Relaxed structures from a DFT study of an O vacancy near the interface of amorphous HfO2 on amorphous InGa3Zn2O8

They can include metastable forms and reference structures, such as a clean host or a free molecule. Learned potentials proposed many of the starting structures, and made any amorphous part.

A reaction's end (Ga30H2Hf40In10O159Zn20), relaxed in r2SCAN:
261
Lattice="11 0 0 0 11 0 0 0 25.96" pbc="T T T"
O 6.29 8.397 0.05
Ga 0.932 4.905 0.106
O 0.669 1.365 0.379
Ga 1.803 9.409 0.519
O 4.492 5.749 0.745
O 10.397 5.878 0.746
O 4.303 10.989 0.676
O 0.501 8.146 0.769
O 3.406 8.456 0.928
Zn 4.793 1.876 1.012
In 9.808 2.437 0.999
O 7.728 9.969 1.322
H 8.955 3.942 1.553
Zn 7.343 0.87 1.695
O 1.782 5.504 1.713
O 7.239 5.795 1.765
Zn 7.186 7.928 1.765
In 9.822 9.838 1.792
O 1.027 10.393 1.936
Zn 5.64 4.629 2.019
O 6.261 2.65 2.126
Ga 4.508 9.754 2.091
Ga 1.404 1.305 2.153
O 3.164 2.046 2.216
Ga 0.249 6.777 2.209
O 9.182 7.825 2.337
O 9.321 0.935 2.449
O 0.531 2.986 2.435
In 3.315 6.82 2.476
Zn 2.671 3.893 2.664
Ga 8.667 5.137 2.835
O 5.22 8.059 2.837
O 5.739 0.08 3.004
O 1.459 7.805 3.196
O 4.252 4.976 3.369
O 10.422 5.559 3.438
O 3.302 10.089 3.467
H 8.438 3.693 3.686
Ga 1.423 9.642 3.729
Zn 3.952 0.944 3.751
Zn 7.147 2.677 3.841
Ga 0.302 4.029 3.962
O 10.242 9.711 4.013
O 1.15 0.73 4.072
O 8.054 6.094 4.382
In 10.036 0.836 4.48
In 9.023 7.971 4.457
Ga 6.692 10.621 4.484
O 1.99 4.326 4.567
Ga 5.384 7.864 4.691
O 7.054 8.861 4.703
O 3.409 6.975 4.823
O 7.935 1.008 4.938
O 10.335 2.928 5.072
O 6.272 3.614 5.219
Ga 3.57 5.126 5.172
O 3.604 1.846 5.353
Ga 7.078 5.176 5.609
O 1.585 9.362 5.611
O 5.731 6.406 5.745
O 5.842 0.2 6.009
In 1.81 1.127 6.064
Ga 2.718 8.058 6.136
Zn 4.848 2.853 6.352
O 9.72 7.863 6.42
O 4.534 8.694 6.36
O 10.734 0.302 6.551
Zn 10.952 9.309 6.675
Ga 7.393 1.083 6.8
Ga 10.419 3.369 6.845
O 3.944 4.551 6.904
Ga 4.701 10.369 7.152
O 10.518 5.126 7.29
O 7.901 5.169 7.279
O 0.992 2.564 7.373
Zn 5.61 7.271 7.435
O 2.995 10.979 7.453
O 6.253 2.29 7.614
O 9.029 2.301 7.566
Ga 9.095 6.594 7.599
O 2.022 7.425 7.715
O 8.277 10.739 7.795
Ga 9.891 0.624 8.215
O 7.38 7.638 8.216
Zn 0.919 5.871 8.264
O 5.747 10.379 8.65
In 7.645 3.591 8.687
O 0.362 9.809 8.662
Ga 4.158 4.673 8.825
O 4.53 6.662 8.916
Ga 7.423 9.4 8.871
Zn 1.765 2.634 9.043
Ga 2.163 10.306 8.95
Zn 5.443 1.512 9.227
O 3.755 2.851 9.157
O 10.178 6.889 9.191
Ga 2.83 7.379 9.464
O 5.978 4.613 9.605
O 2.351 5.455 9.607
O 3.439 9.158 9.617
O 1.933 0.755 10.008
O 9.893 1.002 10.042
Ga 10.692 8.675 10.011
O 7.162 2.033 10.103
O 8.927 9.321 10.133
In 6.314 6.628 10.204
O 8.851 4.15 10.434
O 6.418 8.813 10.502
O 1.306 7.825 10.6
Ga 9.549 5.858 10.668
Ga 4.858 9.873 10.693
O 4.825 0.696 10.827
O 1.129 3.133 10.777
Ga 8.297 0.917 11.025
Zn 0.463 0.437 11.159
In 3.292 1.989 11.233
O 8.146 6.848 11.186
Ga 1.836 4.797 11.431
Zn 7.216 3.464 11.554
O 3.545 4.025 11.68
O 10.963 5.316 11.688
Ga 7.951 8.79 11.703
O 5.069 6.681 11.882
O 0.064 9.597 11.864
In 10.258 3.142 12.024
O 7.69 10.665 12.221
O 4.518 9.36 12.409
O 8.338 2.096 12.507
Ga 4.728 5.058 12.538
Ga 1.123 8.038 12.497
O 10.954 1.288 12.826
O 2.104 6.32 12.815
O 2.789 0.925 12.941
O 6.245 4.136 12.977
Zn 5.694 8.048 13.202
O 1.285 3.718 13.331
O 10.581 7.4 13.409
O 7.598 8.226 13.396
Zn 10.361 10.398 13.478
Zn 3.452 10.216 13.642
O 9.705 4.192 13.817
Hf 0.247 5.516 13.876
Hf 7.406 0.804 14.089
Hf 1.536 1.93 14.109
O 2.097 8.617 14.057
O 4.303 5.235 14.384
Zn 8.919 7.42 14.548
O 5.716 2.027 14.705
Hf 3.18 6.925 14.707
O 8.917 10.671 14.739
Hf 5.765 4.021 15.045
O 4.922 7.936 14.976
O 0.547 10.826 15.046
O 8.448 2.132 15.339
O 6.119 10.612 15.251
O 1.667 5.668 15.363
O 3.006 2.414 15.502
O 3.302 10.562 15.535
O 7.361 5.057 15.59
O 10.085 5.941 15.622
O 0.355 2.238 15.746
Hf 9.163 4.065 15.825
Hf 9.936 0.854 16.101
Hf 4.603 0.976 16.114
O 7.953 7.85 16.173
Hf 1.563 9.468 16.154
Hf 6.178 8.865 16.412
O 2.702 7.677 16.594
O 10.996 8.11 16.692
O 5.419 3.973 17.024
O 10.982 4.134 17.078
Hf 0.706 6.216 17.084
Hf 1.835 2.997 17.151
O 10.149 10.386 17.485
O 5.976 1.229 17.585
O 5.494 7.208 17.557
O 8.459 4.287 17.732
Hf 9.149 8.498 17.736
Hf 6.878 5.652 17.79
O 9.53 1.844 17.871
O 3.52 1.883 17.886
O 4.949 9.748 17.879
O 7.513 9.715 17.867
O 2.151 10.085 17.899
O 2.215 4.835 18.005
Hf 3.703 8.1 18.424
O 1.065 1.768 18.544
O 8.259 6.862 18.697
Hf 5.304 2.858 18.783
Hf 10.075 3.662 18.91
O 10.775 5.782 18.914
O 1.678 7.524 18.975
Hf 10.095 0.422 19.237
Hf 6.434 10.958 19.187
Hf 2.719 0.495 19.306
O 6.109 4.788 19.411
O 10.159 8.456 19.531
O 3.864 6.478 19.666
O 6.949 2.117 19.77
Hf 1.81 5.629 19.912
O 4.674 0.943 19.97
O 3.303 9.445 20.068
O 8.376 10.819 20.093
O 0.799 10.813 20.192
O 0.772 3.893 20.294
O 8.901 4.549 20.297
O 9.889 2.088 20.43
O 4.223 3.451 20.422
Hf 9.488 6.529 20.462
Hf 0.994 8.787 20.492
O 6.151 9.742 20.877
O 2.425 1.589 21.109
Hf 4.782 5.337 21.16
Hf 7.632 3.269 21.266
O 0.444 6.812 21.261
O 8.067 7.698 21.327
Hf 0.612 2.254 21.477
O 2.697 5.589 21.729
Hf 8.091 9.646 21.783
Hf 4.406 9.051 21.864
O 10.259 9.481 21.903
Hf 4.257 2.019 21.988
O 6.675 4.919 21.978
O 5.306 7.18 22.03
O 2.337 8.462 22.101
O 6.27 2.14 22.493
O 9.162 5.769 22.518
O 4.29 10.967 22.517
O 8.767 2.777 22.87
O 4.3 3.984 22.887
Hf 7.25 6.694 22.975
Hf 1.701 6.787 23.048
O 0.578 3.447 23.056
O 0.46 0.938 23.204
O 7.127 8.757 23.45
O 8.654 10.781 23.452
Hf 10.655 10.178 23.698
Hf 9.763 4.324 23.768
O 0.424 8.272 23.923
O 3.241 1.739 23.991
O 4.279 8.925 24.038
Hf 7.15 2.216 24.384
O 0.35 5.802 24.36
O 3.144 6.355 24.401
O 5.837 5.968 24.514
Hf 1.338 2.165 24.638
Hf 3.981 10.874 24.553
O 6.104 0.326 24.707
Hf 4.205 4.483 24.772
O 8.423 6.791 24.773
O 8.072 3.996 24.914
O 1.971 10.393 24.957
Hf 7.514 9.939 25.126
Hf 10.25 7.381 25.296
O 5.477 3.006 25.424
O 10.769 3.503 25.425
Hf 4.647 7.451 25.39
O 9.614 9.461 25.45
O 2.384 3.834 25.458
O 8.254 1.302 25.849
Zn 7.359 5.508 25.83

A reaction's end (Ga30H2Hf40In10O159Zn20), relaxed in HSE06:
261
Lattice="11 0 0 0 11 0 0 0 25.96" pbc="T T T"
O 6.288 8.388 0.044
Ga 0.897 4.882 0.144
O 0.805 1.313 0.339
Ga 1.791 9.379 0.533
H 8.49 3.679 0.635
O 4.492 5.728 0.744
O 10.357 5.84 0.749
O 0.536 8.077 0.738
O 4.29 10.982 0.67
In 9.931 2.159 0.907
O 3.401 8.445 0.949
Zn 4.789 1.875 1.014
O 7.74 9.935 1.325
H 8.541 3.613 1.411
Zn 7.31 0.858 1.716
O 1.753 5.463 1.745
O 7.276 5.874 1.793
Zn 7.199 7.936 1.77
In 9.813 9.819 1.824
O 0.981 10.377 1.933
O 6.247 2.632 2.126
Zn 5.673 4.672 2.065
Ga 4.481 9.75 2.1
Ga 1.438 1.279 2.18
O 3.154 2.057 2.219
Ga 0.145 6.792 2.23
O 9.299 0.894 2.446
O 0.411 2.903 2.384
O 9.282 7.839 2.403
In 3.258 6.821 2.515
Zn 2.704 3.901 2.651
O 5.155 8.059 2.875
O 5.726 0.053 2.99
Ga 8.548 5.113 3.11
O 1.42 7.811 3.175
O 4.237 4.988 3.388
O 3.25 10.136 3.428
O 10.384 5.547 3.454
Zn 3.984 0.96 3.747
Zn 7.428 3.007 3.701
Ga 1.401 9.637 3.741
Ga 0.254 3.999 3.889
O 10.257 9.752 4.044
O 1.148 0.759 4.086
In 10.048 0.854 4.5
O 1.95 4.231 4.523
In 9.05 8.049 4.522
Ga 6.718 10.68 4.466
O 8.078 6.203 4.562
Ga 5.432 7.894 4.698
O 7.071 8.91 4.657
O 7.982 1.003 4.946
O 3.313 6.92 4.851
O 10.283 2.95 5.052
O 6.421 3.603 5.224
Ga 3.479 5.097 5.171
O 3.632 1.856 5.349
O 1.579 9.354 5.606
Ga 7.053 5.215 5.706
O 5.7 6.439 5.76
O 5.848 0.234 5.984
In 1.83 1.199 6.064
Ga 2.706 8.053 6.131
Zn 4.929 2.873 6.276
O 4.521 8.722 6.306
O 9.729 7.93 6.476
O 10.767 0.352 6.591
Zn 10.99 9.355 6.728
Ga 7.4 1.122 6.768
Ga 10.42 3.416 6.819
O 3.961 4.531 6.873
Ga 4.697 10.397 7.108
O 1.013 2.646 7.344
O 10.508 5.17 7.264
O 7.887 5.209 7.362
Zn 5.585 7.326 7.442
O 2.99 10.996 7.432
O 6.272 2.307 7.618
O 9.046 2.361 7.581
Ga 9.093 6.631 7.613
O 2.025 7.442 7.721
O 8.267 10.796 7.802
Ga 9.866 0.691 8.211
O 7.364 7.685 8.194
Zn 0.899 5.909 8.263
O 5.736 10.379 8.606
In 7.638 3.603 8.72
O 0.399 9.804 8.69
Ga 4.158 4.678 8.8
O 4.515 6.676 8.912
Ga 7.419 9.431 8.852
Ga 2.182 10.334 8.947
Zn 1.757 2.655 9.039
Zn 5.455 1.511 9.213
O 3.745 2.87 9.167
O 10.171 6.894 9.211
Ga 2.82 7.392 9.462
O 5.96 4.639 9.585
O 2.345 5.461 9.595
O 3.429 9.171 9.628
O 1.934 0.783 10.002
O 9.884 1.008 10.043
Ga 10.697 8.684 10.018
O 7.153 2.055 10.13
O 8.925 9.329 10.12
In 6.296 6.64 10.194
O 8.844 4.155 10.465
O 6.409 8.831 10.481
O 1.308 7.816 10.608
Ga 9.537 5.861 10.681
Ga 4.848 9.873 10.697
O 4.81 0.691 10.796
O 1.102 3.156 10.774
Ga 8.295 0.937 11.029
Zn 0.459 0.445 11.147
In 3.305 1.999 11.214
O 8.127 6.859 11.152
Ga 1.827 4.813 11.408
Zn 7.253 3.475 11.606
O 3.518 4.023 11.695
O 10.957 5.329 11.697
Ga 7.937 8.808 11.672
O 5.086 6.663 11.887
O 0.07 9.595 11.85
In 10.286 3.141 12.049
O 7.682 10.683 12.214
O 4.526 9.362 12.409
O 8.375 2.092 12.519
Ga 4.718 5.047 12.536
Ga 1.125 8.033 12.495
O 0 1.29 12.839
O 2.098 6.317 12.814
O 2.83 0.955 12.936
O 6.209 4.101 12.998
Zn 5.701 8.045 13.199
O 1.274 3.72 13.352
O 10.591 7.408 13.417
O 7.605 8.238 13.36
Zn 10.387 10.404 13.474
Zn 3.451 10.221 13.633
O 9.703 4.198 13.815
Hf 0.248 5.52 13.874
O 2.108 8.613 14.048
Hf 7.425 0.795 14.098
Hf 1.585 1.945 14.112
O 4.288 5.234 14.378
Zn 8.927 7.469 14.527
O 5.748 2.014 14.734
Hf 3.182 6.925 14.702
O 8.927 10.668 14.735
O 4.93 7.922 14.975
Hf 5.715 4.003 15.065
O 0.529 10.762 15.059
O 8.498 2.122 15.339
O 6.13 10.602 15.265
O 1.664 5.685 15.356
O 3.064 2.447 15.503
O 3.291 10.579 15.528
O 7.317 5.036 15.604
O 10.081 5.934 15.62
O 0.451 2.151 15.783
Hf 9.128 4.082 15.809
Hf 9.96 0.832 16.104
Hf 4.62 0.956 16.123
O 7.968 7.869 16.157
Hf 1.578 9.442 16.157
Hf 6.179 8.845 16.42
O 2.722 7.673 16.592
O 0.005 8.091 16.71
O 10.971 4.096 17.046
O 5.412 3.955 17.054
Hf 0.687 6.183 17.074
Hf 1.853 2.968 17.16
O 10.117 10.366 17.496
O 5.978 1.203 17.607
O 5.504 7.183 17.562
O 8.456 4.265 17.726
Hf 9.146 8.475 17.741
Hf 6.861 5.61 17.812
O 3.521 1.848 17.885
O 9.553 1.819 17.877
O 4.944 9.718 17.881
O 7.497 9.672 17.892
O 2.155 10.068 17.901
O 2.191 4.818 17.995
Hf 3.703 8.072 18.429
O 1.079 1.757 18.573
O 8.257 6.832 18.689
Hf 5.303 2.821 18.803
Hf 10.078 3.636 18.895
O 10.773 5.749 18.907
O 1.684 7.501 18.98
Hf 10.097 0.403 19.243
Hf 6.43 10.924 19.199
Hf 2.711 0.469 19.311
O 6.117 4.74 19.438
O 10.158 8.418 19.536
O 3.857 6.432 19.658
O 6.941 2.088 19.797
Hf 1.805 5.611 19.906
O 4.665 0.92 19.978
O 3.308 9.413 20.072
O 8.378 10.793 20.093
O 0.803 10.781 20.182
O 0.765 3.876 20.292
O 8.901 4.517 20.284
O 9.893 2.065 20.435
O 4.218 3.424 20.43
Hf 9.485 6.499 20.449
Hf 0.988 8.758 20.496
O 6.158 9.726 20.894
O 2.418 1.567 21.12
Hf 4.765 5.31 21.171
Hf 7.619 3.27 21.267
O 0.442 6.782 21.254
O 8.081 7.676 21.331
Hf 0.608 2.245 21.469
O 2.688 5.566 21.727
Hf 8.107 9.623 21.783
Hf 4.407 9.032 21.868
O 10.277 9.472 21.894
Hf 4.25 1.992 21.989
O 6.657 4.905 21.989
O 5.307 7.162 22.011
O 2.336 8.428 22.101
O 6.259 2.13 22.502
O 9.145 5.726 22.506
O 4.28 10.945 22.525
O 8.729 2.781 22.897
O 4.282 3.964 22.893
Hf 7.238 6.685 22.96
Hf 1.692 6.758 23.047
O 0.542 3.438 23.055
O 0.469 0.927 23.21
O 7.136 8.745 23.442
O 8.683 10.738 23.455
Hf 10.681 10.151 23.694
Hf 9.737 4.32 23.787
O 0.397 8.226 23.894
O 3.237 1.712 23.991
O 4.297 8.903 24.036
Hf 7.112 2.204 24.38
O 0.342 5.767 24.375
O 3.143 6.357 24.4
O 5.821 5.977 24.51
Hf 1.363 2.193 24.598
Hf 3.969 10.839 24.558
O 6.112 0.307 24.706
O 8.431 6.783 24.745
Hf 4.199 4.491 24.774
O 8.025 4.017 24.931
O 1.978 10.298 24.939
Hf 7.528 9.921 25.118
Hf 10.257 7.357 25.295
O 5.454 2.991 25.403
O 2.364 3.851 25.442
Hf 4.632 7.446 25.415
O 10.733 3.455 25.455
O 9.638 9.445 25.462
O 8.255 1.261 25.828
Zn 7.325 5.595 25.838

A reaction's end (Ga30H2Hf40In10O159Zn20), relaxed in HSE06:
261
Lattice="11 0 0 0 11 0 0 0 25.96" pbc="T T T"
Ga 0.926 4.91 0.088
O 6.286 8.404 0.054
O 0.669 1.379 0.388
Ga 1.793 9.411 0.535
O 4.49 5.759 0.745
O 10.4 5.891 0.743
O 4.312 10.99 0.678
O 0.474 8.164 0.784
O 3.398 8.461 0.929
Zn 4.785 1.88 1.024
In 9.813 2.442 0.999
O 7.737 9.993 1.298
H 8.958 3.938 1.543
Zn 7.356 0.886 1.677
O 1.784 5.511 1.692
O 7.237 5.783 1.767
Zn 7.176 7.941 1.767
In 9.807 9.835 1.804
O 1.009 10.399 1.945
Zn 5.636 4.632 2.03
O 6.263 2.643 2.135
Ga 4.497 9.763 2.098
Ga 1.393 1.305 2.162
O 3.15 2.045 2.222
Ga 0.28 6.763 2.199
O 0.531 2.987 2.446
O 9.134 7.845 2.356
O 9.329 0.939 2.452
In 3.323 6.819 2.467
Zn 2.644 3.894 2.663
Ga 8.668 5.168 2.837
O 5.199 8.068 2.846
O 5.726 0.076 3.011
O 1.479 7.804 3.177
O 4.228 4.979 3.364
O 10.427 5.563 3.42
O 3.282 10.101 3.458
H 8.462 3.711 3.68
Ga 1.417 9.638 3.728
Zn 3.934 0.949 3.758
Zn 7.163 2.689 3.845
Ga 0.28 4.027 3.964
O 10.231 9.713 4.01
O 1.139 0.733 4.089
O 8.075 6.098 4.399
In 10.032 0.831 4.481
In 9.004 7.989 4.467
Ga 6.682 10.63 4.484
O 1.967 4.331 4.565
Ga 5.378 7.871 4.695
O 7.042 8.873 4.694
O 3.408 6.971 4.832
O 7.933 1.004 4.943
O 10.328 2.925 5.078
O 6.282 3.63 5.215
Ga 3.539 5.129 5.164
O 3.597 1.843 5.369
Ga 7.082 5.188 5.617
O 1.566 9.336 5.599
O 5.748 6.426 5.746
O 5.835 0.205 6.008
In 1.801 1.142 6.069
Ga 2.715 8.059 6.133
Zn 4.855 2.867 6.341
O 4.525 8.702 6.349
O 9.705 7.87 6.42
O 10.724 0.305 6.559
Zn 10.951 9.312 6.685
Ga 7.378 1.082 6.799
Ga 10.413 3.374 6.848
O 3.943 4.562 6.89
Ga 4.691 10.373 7.146
O 10.518 5.129 7.285
O 7.906 5.171 7.286
O 0.978 2.559 7.38
Zn 5.605 7.279 7.438
O 2.979 10.968 7.439
O 6.257 2.296 7.614
O 9.022 2.319 7.575
Ga 9.092 6.597 7.6
O 2.029 7.424 7.711
O 8.262 10.753 7.799
Ga 9.867 0.647 8.204
O 7.374 7.646 8.213
Zn 0.91 5.889 8.261
O 5.74 10.374 8.637
In 7.634 3.6 8.696
O 0.377 9.792 8.668
Ga 4.156 4.686 8.813
O 4.522 6.673 8.921
Ga 7.418 9.4 8.865
Zn 1.768 2.636 9.047
Ga 2.162 10.314 8.95
Zn 5.446 1.526 9.232
O 3.751 2.869 9.162
O 10.17 6.883 9.195
Ga 2.823 7.386 9.459
O 5.971 4.638 9.574
O 2.35 5.457 9.603
O 3.425 9.164 9.626
O 1.933 0.762 10.008
O 9.879 0.989 10.031
Ga 10.693 8.672 10.01
O 7.155 2.056 10.12
O 8.925 9.312 10.125
In 6.303 6.633 10.207
O 8.845 4.154 10.439
O 6.412 8.818 10.492
O 1.302 7.813 10.601
Ga 9.541 5.856 10.672
Ga 4.851 9.874 10.69
O 4.805 0.693 10.809
O 1.117 3.142 10.78
Ga 8.294 0.938 11.024
Zn 0.449 0.435 11.144
In 3.291 1.99 11.229
O 8.136 6.85 11.165
Ga 1.832 4.802 11.418
Zn 7.255 3.481 11.589
O 3.528 4.016 11.693
O 10.957 5.315 11.693
Ga 7.944 8.803 11.684
O 5.085 6.657 11.892
O 0.067 9.588 11.854
In 10.285 3.143 12.052
O 7.687 10.682 12.212
O 4.526 9.358 12.402
O 8.372 2.098 12.509
Ga 4.72 5.04 12.545
Ga 1.121 8.027 12.493
O 10.986 1.285 12.828
O 2.099 6.311 12.813
O 2.815 0.941 12.943
O 6.223 4.107 12.992
Zn 5.7 8.046 13.197
O 1.274 3.711 13.347
O 10.589 7.397 13.414
O 7.604 8.236 13.37
Zn 10.388 10.405 13.477
Zn 3.451 10.213 13.631
O 9.706 4.196 13.822
Hf 0.252 5.514 13.878
O 2.103 8.607 14.048
Hf 7.42 0.797 14.097
Hf 1.561 1.927 14.117
O 4.299 5.23 14.387
Zn 8.923 7.446 14.533
O 5.737 2.02 14.731
Hf 3.184 6.923 14.706
O 8.931 10.675 14.733
O 4.93 7.923 14.974
Hf 5.746 4.011 15.062
O 0.549 10.801 15.056
O 8.478 2.125 15.34
O 6.132 10.606 15.258
O 1.669 5.68 15.361
O 3.032 2.42 15.507
O 3.301 10.564 15.529
O 7.345 5.04 15.605
O 10.091 5.931 15.624
O 0.402 2.2 15.767
Hf 9.152 4.071 15.825
Hf 9.952 0.844 16.105
Hf 4.614 0.959 16.122
O 7.97 7.867 16.162
Hf 1.579 9.452 16.158
Hf 6.182 8.85 16.418
O 2.719 7.678 16.591
O 0.007 8.098 16.706
O 5.422 3.968 17.048
O 10.98 4.114 17.071
Hf 0.697 6.194 17.082
Hf 1.845 2.979 17.158
O 10.13 10.376 17.49
O 5.977 1.215 17.598
O 5.509 7.193 17.562
O 8.465 4.277 17.735
Hf 9.15 8.486 17.74
Hf 6.873 5.622 17.811
O 9.55 1.833 17.874
O 3.524 1.866 17.886
O 4.949 9.729 17.874
O 7.503 9.687 17.881
O 2.159 10.072 17.9
O 2.202 4.827 18
Hf 3.708 8.083 18.428
O 1.081 1.752 18.553
O 8.264 6.845 18.693
Hf 5.303 2.834 18.799
Hf 10.083 3.65 18.912
O 10.781 5.764 18.919
O 1.689 7.511 18.98
Hf 10.102 0.414 19.239
Hf 6.435 10.941 19.191
Hf 2.719 0.48 19.309
O 6.128 4.75 19.437
O 10.162 8.434 19.535
O 3.865 6.446 19.657
O 6.945 2.098 19.785
Hf 1.81 5.619 19.911
O 4.671 0.933 19.97
O 3.316 9.426 20.068
O 8.381 10.804 20.087
O 0.805 10.793 20.185
O 0.779 3.881 20.293
O 8.911 4.533 20.301
O 9.913 2.072 20.427
O 4.228 3.44 20.434
Hf 9.487 6.519 20.459
Hf 0.992 8.771 20.491
O 6.156 9.741 20.884
O 2.428 1.575 21.113
Hf 4.771 5.331 21.174
Hf 7.604 3.286 21.262
O 0.447 6.803 21.261
O 8.071 7.691 21.329
Hf 0.62 2.247 21.479
O 2.695 5.591 21.73
Hf 8.095 9.638 21.779
Hf 4.409 9.053 21.869
O 10.263 9.476 21.902
Hf 4.253 2.012 21.997
O 6.661 4.93 21.99
O 5.3 7.181 22.024
O 2.337 8.458 22.097
O 6.26 2.155 22.501
O 9.153 5.767 22.517
O 4.293 10.965 22.527
O 8.747 2.79 22.858
O 4.288 3.981 22.893
Hf 7.245 6.7 22.974
Hf 1.7 6.791 23.047
O 0.571 3.438 23.057
O 0.461 0.936 23.213
O 7.121 8.759 23.441
O 8.659 10.767 23.447
Hf 10.653 10.175 23.694
Hf 9.759 4.318 23.757
O 0.431 8.275 23.93
O 3.236 1.732 23.996
O 4.276 8.928 24.04
Hf 7.14 2.234 24.389
O 0.345 5.807 24.356
O 3.142 6.361 24.404
O 5.831 5.978 24.518
Hf 1.335 2.169 24.643
Hf 3.982 10.874 24.561
O 6.112 0.336 24.711
Hf 4.201 4.495 24.772
O 8.422 6.809 24.769
O 8.072 4.01 24.902
O 1.98 10.396 24.981
Hf 7.516 9.939 25.115
Hf 10.248 7.387 25.295
O 5.468 3.02 25.433
O 10.768 3.507 25.421
Hf 4.644 7.459 25.394
O 9.612 9.459 25.439
O 2.38 3.839 25.45
O 8.265 1.335 25.84
Zn 7.369 5.52 25.826
